Relaxed point defects in KC2B4N3 (Amm2)

Each is one defect in a periodic cell, named by the atoms that it adds and removes. Nearby atoms may have rearranged, and its site needn't be the most stable one. Unless it was free, the lattice is the bulk crystal's, which may come from another functional.

One N vacancy (B48C24K12N35, net moment 1 μB), relaxed in r2SCAN:
119
Lattice="10.7568 0 0 0 0 13.2407 0 -11.4727 -19.8611" pbc="T T T"
N 0 -10.205 -16.232
N 5.378 -10.2 -16.193
C 0 -8.903 -13.987
C 5.378 -8.891 -13.966
B 0 -10.222 -13.223
B 5.378 -10.208 -13.225
C 0 -7.643 -11.857
N 5.378 -10.229 -11.761
C 5.378 -7.649 -11.811
N 0 -10.248 -11.73
B 5.378 -8.953 -11.055
B 0 -8.942 -11.099
K 2.694 -7.743 -10.222
K 8.062 -7.743 -10.222
N 0 -8.934 -9.633
N 5.378 -8.922 -9.573
N 0 -6.376 -9.623
N 5.378 -6.376 -9.573
B 0 -10.228 -8.94
B 0 -7.652 -8.87
B 5.378 -10.212 -8.849
B 5.378 -7.649 -8.817
C 0 -10.262 -7.439
N 0 -7.656 -7.414
N 5.378 -7.649 -7.357
C 0 -5.067 -7.394
C 5.378 -10.23 -7.345
C 5.378 -5.067 -7.345
B 0 -8.927 -6.682
B 0 -6.388 -6.655
B 5.378 -8.913 -6.605
B 5.378 -6.384 -6.605
N 0 -8.907 -5.207
N 0 -6.413 -5.19
C 0 -3.83 -5.237
C 5.378 -3.823 -5.191
N 5.378 -8.893 -5.14
N 5.378 -6.404 -5.14
B 0 -10.176 -4.482
B 0 -7.662 -4.48
B 0 -5.134 -4.483
B 5.378 -10.169 -4.434
B 5.378 -7.648 -4.426
B 5.378 -5.127 -4.434
K 2.694 -3.73 -3.602
K 8.062 -3.73 -3.602
N 0 -7.66 -3.026
N 5.378 -7.648 -2.98
N 0 -5.097 -3.002
N 5.378 -5.097 -2.953
N 5.378 -2.55 -2.953
N 0 -2.538 -3.012
B 0 -8.92 -2.26
B 0 -6.39 -2.278
B 5.378 -8.91 -2.228
B 5.378 -6.385 -2.228
B 0 -3.821 -2.249
B 5.378 -3.824 -2.196
K 2.696 -7.632 -1.099
K 8.061 -7.632 -1.099
C 0 -6.406 -0.773
N 0 -3.816 -0.794
C 0 -1.211 -0.819
C 5.378 -6.406 -0.725
N 5.378 -3.824 -0.736
C 5.378 -1.242 -0.724
C 0 -7.648 -0.052
B 0 -2.545 -0.062
C 5.378 -7.648 -0.009
B 0 -5.085 -0.034
B 5.378 -5.088 0.016
B 5.378 -2.559 0.015
N 0 -5.06 1.431
N 0 -2.566 1.413
C 0 0 1.375
C 5.378 0 1.43
N 5.378 -5.069 1.481
N 5.378 -2.58 1.481
B 0 -6.338 2.138
B 0 -3.81 2.14
B 0 -1.297 2.138
B 5.378 -6.346 2.187
B 5.378 -3.825 2.194
B 5.378 -1.304 2.186
K 2.696 0 3.046
K 8.061 0 3.046
N 0 -3.813 3.594
N 5.378 -3.825 3.641
N 0 -1.268 3.629
N 5.378 -1.273 3.668
B 0 -5.082 4.342
B 5.378 -5.088 4.392
B 0 -2.553 4.361
B 5.378 -2.563 4.392
B 0 0 4.396
B 5.378 0 4.425
K 2.696 -3.841 5.521
K 8.061 -3.841 5.521
C 0 -2.569 5.874
C 5.378 -2.582 5.896
N 0 0 5.87
N 5.378 0 5.884
C 0 -3.825 6.569
C 5.378 -3.824 6.612
B 0 -1.25 6.638
B 5.378 -1.264 6.636
N 0 -1.225 8.131
N 5.378 -1.244 8.101
B 0 -2.531 8.762
B 5.378 -2.52 8.806
B 5.378 0 8.816
B 0 0 8.912
N 5.378 0 10.261
B 0 -1.245 10.921
B 5.378 -1.261 11.013
K 2.693 0 12.231
K 8.064 0 12.231
C 0 0 13.176
C 5.378 0 13.232
